Relaxed surfaces of ZnGaSbTe (R3m)

Miller indices refer to the conventional cell with roughly a = 4.3 Å, c = 21.1 Å. A slab's termination, or an adsorbate's site, needn't be the most stable one. Unless it was free, the lattice is the bulk crystal's, which may come from another functional.

A (11-20) slab (7 Ga, 7 Sb, 7 Te and 7 Zn atoms), relaxed in r2SCAN+rVV10:
28
Lattice="7.4576 0 0 2.4859 7.0589 0 0 0 27.197" pbc="T T F"
Sb 7.605 2.74 6.822
Te 4.982 6.116 6.983
Zn 0.268 0.286 7.648
Ga 5.31 3.61 7.659
Ga 8.589 3.434 9.183
Zn 6.122 6.982 9.212
Sb 3.621 2.539 9.318
Te 8.626 6.112 9.317
Sb 7.415 2.593 11.415
Te 4.905 6.084 11.427
Ga 4.913 3.41 11.462
Zn 9.88 7.038 11.463
Sb 3.652 2.555 13.598
Ga 8.633 3.444 13.598
Te 8.632 6.113 13.598
Zn 6.131 7.003 13.598
Ga 4.913 3.41 15.735
Zn 9.88 7.038 15.734
Sb 7.415 2.593 15.782
Te 4.905 6.084 15.77
Sb 3.621 2.539 17.879
Te 8.626 6.112 17.88
Ga 8.589 3.434 18.014
Zn 6.122 6.982 17.985
Zn 0.268 0.286 19.549
Ga 5.31 3.61 19.538
Te 4.982 6.116 20.214
Sb 7.605 2.74 20.375

A (01-18) slab (7 Ga, 7 Sb, 7 Te and 7 Zn atoms), relaxed in r2SCAN+rVV10 with the first 12 atoms held:
28
Lattice="4.3057 0 0 0 12.1943 0 0 0 27.2856" pbc="T T F"
Ga 0 0.016 11.457
Te 2.153 4.602 11.476
Zn 0 6.152 11.512
Sb 2.153 10.702 11.48
Te 0 1.561 13.634
Sb 0 7.661 13.638
Ga 2.153 9.169 13.615
Zn 2.153 3.111 13.67
Zn 0 0.07 15.829
Sb 2.153 4.621 15.797
Ga 0 6.129 15.774
Te 2.153 10.715 15.793
Te 2.153 10.514 6.919
Sb 2.153 4.447 6.957
Zn 0 11.774 7.635
Ga 0 5.694 7.729
Zn 2.153 9.316 9.248
Sb 0 1.547 9.315
Ga 2.153 3.063 9.254
Te 0 7.715 9.359
Te 0 7.741 17.907
Sb 0 1.581 17.955
Ga 2.153 3.092 17.966
Zn 2.153 9.337 18.112
Zn 0 5.747 19.531
Ga 0 11.797 19.669
Te 2.153 4.509 20.249
Sb 2.153 10.537 20.437

A (01-15) slab (6 Ga, 6 Sb, 6 Te and 6 Zn atoms), relaxed in r2SCAN+rVV10 with the first 10 atoms held:
24
Lattice="4.3057 0 0 2.1528 9.4048 0 0 0 29.997" pbc="T T F"
Sb 4.306 8.907 11.662
Zn 2.153 4.485 12.737
Te 4.306 2.969 13.058
Ga 4.306 7.905 14.092
Sb 2.153 6.443 14.461
Zn 4.306 2.021 15.536
Te 2.153 0.505 15.857
Ga 2.153 5.441 16.891
Sb 4.306 3.979 17.26
Zn 4.306 8.962 18.335
Te 4.306 7.642 7.25
Zn 2.153 9.011 7.647
Ga 2.153 3.377 8.74
Sb 4.306 1.926 8.814
Zn 4.306 7.043 9.821
Te 2.153 5.496 10.259
Ga 4.306 0.974 11.348
Te 2.153 7.429 18.652
Ga 4.306 3.1 19.782
Sb 2.153 1.571 19.98
Zn 2.153 6.432 21.213
Te 4.306 4.93 21.605
Ga 4.306 9.38 22.053
Sb 2.153 8.329 23.063

A (10-14) slab (10 Ga, 10 Sb, 10 Te and 10 Zn atoms), relaxed in r2SCAN+rVV10 with the first 20 atoms held:
40
Lattice="8.6113 0 0 0 8.634 0 0 0 29.5614" pbc="T T F"
Te 0 2.115 11.738
Te 4.306 2.115 11.738
Sb 0 6.436 11.735
Sb 4.306 6.436 11.735
Zn 0 4.303 13.237
Zn 4.306 4.303 13.237
Ga 0 8.565 13.276
Ga 4.306 8.565 13.276
Te 2.153 4.262 14.787
Te 6.458 4.262 14.787
Sb 2.153 8.583 14.784
Sb 6.458 8.583 14.784
Ga 2.153 2.079 16.324
Ga 6.458 2.079 16.324
Zn 2.153 6.45 16.286
Zn 6.458 6.45 16.286
Sb 0 2.096 17.832
Sb 4.306 2.096 17.832
Te 0 6.409 17.835
Te 4.306 6.409 17.835
Ga 4.305 4.289 8.441
Zn 0 0.012 8.524
Sb 1.816 4.302 8.502
Sb 6.795 4.303 8.502
Te 2.431 8.604 8.639
Te 6.181 8.605 8.639
Zn 2.167 2.231 10.153
Zn 6.444 2.232 10.153
Ga 2.162 6.364 10.204
Ga 6.449 6.364 10.204
Zn 4.424 8.596 19.34
Zn 8.494 8.596 19.34
Ga 4.402 4.222 19.406
Ga 8.515 4.222 19.406
Te 2.154 0.173 20.946
Sb 2.153 3.902 20.951
Te 6.459 8.236 21.019
Zn 6.458 2.07 21.122
Sb 6.458 4.552 21.07
Ga 2.153 6.361 21.061
